Relaxed structures from a DFT study of Mo on Al's site at the 1/2⟨110⟩ edge dislocation in Al (Fm-3m)

They can include metastable forms and reference structures, such as a clean host or a free molecule. Learned potentials proposed many of the starting structures, and made any amorphous part.

The defect in the perfect supercell (Al287Mo), relaxed in PBEsol with the first 48 atoms held:
288
Lattice="22.7141 0 0 11.357 20.8642 0 0 0 9.8355" pbc="T T T"
Al 5.679 6.955 0
Al 8.518 6.955 0
Al 11.357 6.955 0
Al 14.196 6.955 0
Al 9.937 2.318 0.82
Al 18.455 9.273 0.82
Al 21.294 9.273 0.82
Al 24.134 9.273 0.82
Al 21.294 16.228 0.82
Al 8.518 4.637 1.639
Al 11.357 4.637 1.639
Al 19.875 11.591 1.639
Al 22.714 11.591 1.639
Al 9.937 0 2.459
Al 7.098 6.955 2.459
Al 9.937 6.955 2.459
Al 12.777 6.955 2.459
Al 21.294 13.91 2.459
Al 17.036 9.273 3.279
Al 19.875 9.273 3.279
Al 22.714 9.273 3.279
Al 25.553 9.273 3.279
Al 9.937 4.637 4.098
Al 21.294 11.591 4.098
Al 5.679 6.955 4.918
Al 8.518 6.955 4.918
Al 11.357 6.955 4.918
Al 14.196 6.955 4.918
Al 9.937 2.318 5.737
Al 18.455 9.273 5.737
Al 21.294 9.273 5.737
Al 24.134 9.273 5.737
Al 21.294 16.228 5.737
Al 8.518 4.637 6.557
Al 11.357 4.637 6.557
Al 19.875 11.591 6.557
Al 22.714 11.591 6.557
Al 9.937 0 7.377
Al 7.098 6.955 7.377
Al 9.937 6.955 7.377
Al 12.777 6.955 7.377
Al 21.294 13.91 7.377
Al 17.036 9.273 8.196
Al 19.875 9.273 8.196
Al 22.714 9.273 8.196
Al 25.553 9.273 8.196
Al 9.937 4.637 9.016
Al 21.294 11.591 9.016
Al 11.359 0.001 0.005
Al 14.198 0 0.006
Al 17.04 6.951 0.003
Al 19.881 6.951 0.003
Al 22.712 6.951 0
Al 25.55 6.952 -0.001
Al 14.206 13.903 -0.001
Al 28.383 13.903 0.001
Al 19.871 20.862 0
Al 1.415 2.31 0.823
Al 4.255 2.312 0.82
Al 7.097 2.316 0.821
Al 12.776 2.317 0.823
Al 15.62 2.311 0.826
Al 18.462 2.314 0.823
Al 21.298 2.278 0.828
Al 7.098 9.271 0.823
Al 9.936 9.278 0.817
Al 12.773 9.271 0.821
Al 15.615 9.273 0.821
Al 26.974 9.273 0.819
Al 12.809 16.207 0.833
Al 15.623 16.226 0.823
Al 18.455 16.234 0.815
Al 24.135 16.234 0.82
Al 26.962 16.223 0.827
Al 29.779 16.203 0.833
Al 9.939 16.278 0.779
Al 2.834 4.63 1.64
Al 5.676 4.633 1.639
Al 14.198 4.633 1.638
Al 17.042 4.63 1.642
Al 19.883 4.629 1.643
Al 22.71 4.629 1.643
Al 8.519 11.594 1.631
Al 11.353 11.596 1.632
Al 14.193 11.59 1.639
Al 17.035 11.59 1.639
Al 25.554 11.59 1.639
Al 28.393 11.589 1.639
Al 11.328 18.549 1.588
Al 14.163 18.529 1.626
Al 17.026 18.546 1.636
Al 19.868 18.547 1.638
Al 22.717 18.547 1.641
Al 25.561 18.55 1.645
Al 28.421 18.533 1.631
Al 31.264 18.55 1.597
Al 9.935 13.908 2.444
Al 12.741 20.849 2.448
Al 15.589 20.849 2.443
Al 26.997 20.854 2.449
Al 7.092 -0.002 2.458
Al 12.781 0.002 2.463
Al 21.298 0.015 2.527
Al 4.258 6.954 2.461
Al 15.617 6.953 2.461
Al 18.46 6.951 2.463
Al 21.295 6.954 2.462
Al 24.132 6.952 2.461
Al 12.78 13.901 2.461
Al 15.62 13.902 2.459
Al 18.458 13.912 2.457
Al 24.131 13.912 2.459
Al 26.966 13.904 2.463
Al 29.804 13.9 2.463
Al 29.849 20.855 2.454
Al 11.357 16.235 3.229
Al 31.229 16.232 3.234
Al 2.836 2.313 3.275
Al 5.675 2.314 3.277
Al 8.518 2.314 3.28
Al 11.355 2.316 3.278
Al 14.195 2.311 3.28
Al 17.04 2.314 3.277
Al 19.878 2.32 3.294
Al 22.714 2.323 3.295
Al 5.68 9.273 3.276
Al 8.518 9.275 3.278
Al 11.354 9.276 3.277
Al 14.194 9.272 3.278
Al 14.202 16.225 3.288
Al 17.032 16.228 3.277
Al 19.876 16.23 3.276
Al 22.712 16.227 3.279
Al 25.554 16.228 3.282
Al 28.386 16.224 3.296
Al 4.256 4.636 4.097
Al 7.095 4.631 4.098
Al 12.779 4.632 4.097
Al 15.62 4.637 4.098
Al 18.462 4.637 4.099
Al 21.296 4.631 4.105
Al 24.132 4.639 4.099
Al 7.099 11.589 4.098
Al 9.935 11.597 4.092
Al 12.77 11.591 4.097
Al 15.612 11.591 4.099
Al 18.453 11.596 4.099
Al 24.136 11.597 4.098
Al 26.976 11.592 4.099
Al 12.772 18.545 4.093
Al 15.612 18.543 4.094
Al 18.455 18.547 4.096
Al 21.294 18.546 4.098
Al 24.133 18.546 4.1
Al 26.977 18.549 4.103
Al 29.816 18.547 4.104
Al 32.651 18.546 4.098
Al 2.845 0.004 4.9
Al 5.677 0 4.914
Al 8.52 0.002 4.918
Al 11.355 -0.001 4.921
Al 14.199 0 4.919
Al 17.03 0.003 4.909
Al 17.038 6.956 4.918
Al 19.878 6.952 4.919
Al 22.714 6.953 4.919
Al 25.552 6.955 4.92
Al 8.517 13.905 4.902
Al 11.353 13.908 4.903
Al 14.192 13.914 4.919
Al 17.036 13.917 4.916
Al 19.877 13.912 4.919
Al 22.713 13.914 4.916
Al 25.556 13.914 4.919
Al 28.395 13.914 4.921
Al 11.359 20.86 4.963
Al 31.231 20.858 4.967
Al 1.427 2.328 5.734
Al 4.265 2.324 5.733
Al 7.101 2.316 5.737
Al 12.773 2.316 5.739
Al 15.611 2.326 5.738
Al 18.451 2.327 5.736
Al 7.1 9.276 5.736
Al 9.937 9.274 5.735
Al 12.772 9.277 5.733
Al 15.614 9.274 5.735
Al 26.974 9.274 5.736
Al 9.933 16.213 5.67
Al 12.74 16.237 5.743
Al 15.591 16.238 5.747
Al 18.45 16.226 5.733
Al 24.139 16.23 5.738
Al 29.848 16.243 5.748
Al 21.296 2.32 5.752
Al 26.999 16.243 5.754
Al 2.838 4.639 6.557
Al 5.678 4.638 6.557
Al 14.197 4.638 6.557
Al 17.038 4.638 6.557
Al 19.878 4.632 6.564
Al 22.713 4.634 6.566
Al 8.522 11.598 6.554
Al 11.349 11.599 6.554
Al 14.19 11.598 6.555
Al 17.033 11.595 6.558
Al 25.556 11.595 6.558
Al 28.398 11.598 6.556
Al 11.324 18.542 6.599
Al 17.027 18.542 6.552
Al 19.871 18.545 6.555
Al 22.72 18.546 6.558
Al 25.562 18.547 6.56
Al 31.26 18.544 6.608
Al 14.168 18.558 6.565
Al 28.425 18.563 6.571
Al 1.452 0.025 7.363
Al 4.269 0.005 7.37
Al 15.609 0.002 7.374
Al 18.422 0.02 7.364
Al 4.258 6.955 7.377
Al 15.617 6.955 7.376
Al 18.459 6.957 7.375
Al 21.296 6.95 7.379
Al 24.134 6.957 7.373
Al 9.934 13.95 7.369
Al 12.77 13.914 7.373
Al 15.611 13.917 7.371
Al 18.455 13.911 7.374
Al 24.134 13.912 7.376
Al 26.976 13.915 7.377
Al 29.817 13.918 7.374
Al 32.65 20.814 7.417
Al 18.453 20.858 7.376
Al 24.133 20.858 7.381
Al 2.849 2.325 8.196
Al 5.679 2.315 8.198
Al 8.516 2.318 8.198
Al 11.356 2.316 8.199
Al 14.197 2.318 8.203
Al 17.025 2.325 8.197
Al 19.876 2.283 8.198
Al 22.714 2.284 8.199
Al 5.681 9.276 8.197
Al 8.52 9.277 8.196
Al 11.35 9.277 8.194
Al 14.192 9.277 8.193
Al 14.168 16.238 8.204
Al 17.033 16.228 8.191
Al 19.872 16.227 8.192
Al 22.717 16.23 8.197
Al 25.557 16.23 8.197
Al 28.422 16.242 8.207
Al 11.324 16.274 8.203
Al 31.265 16.28 8.203
Al 4.258 4.636 9.02
Al 7.098 4.637 9.017
Al 12.777 4.636 9.017
Al 15.616 4.638 9.02
Al 18.462 4.63 9.017
Al 21.296 4.604 9.022
Al 24.128 4.629 9.015
Al 7.103 11.599 9.018
Al 9.936 11.624 9.01
Al 12.77 11.598 9.015
Al 15.615 11.59 9.012
Al 18.454 11.592 9.015
Al 24.134 11.591 9.015
Al 26.973 11.592 9.012
Al 12.717 18.546 9.02
Al 15.611 18.546 9.014
Al 18.45 18.546 9.012
Al 21.294 18.546 9.016
Al 24.139 18.547 9.02
Al 26.977 18.546 9.018
Al 29.871 18.546 9.012
Mo 32.651 18.546 9.016
Al 8.517 13.944 9.833
Al 11.356 13.945 9.834
Al 17.034 13.91 9.829
Al 19.875 13.912 9.833
Al 22.715 13.91 9.834
Al 25.552 13.913 9.834
Al 31.265 20.818 9.829
Al 34.037 20.812 9.829
Al 14.167 20.85 9.825
Al 17.032 20.862 9.834
Al 28.42 20.854 9.828
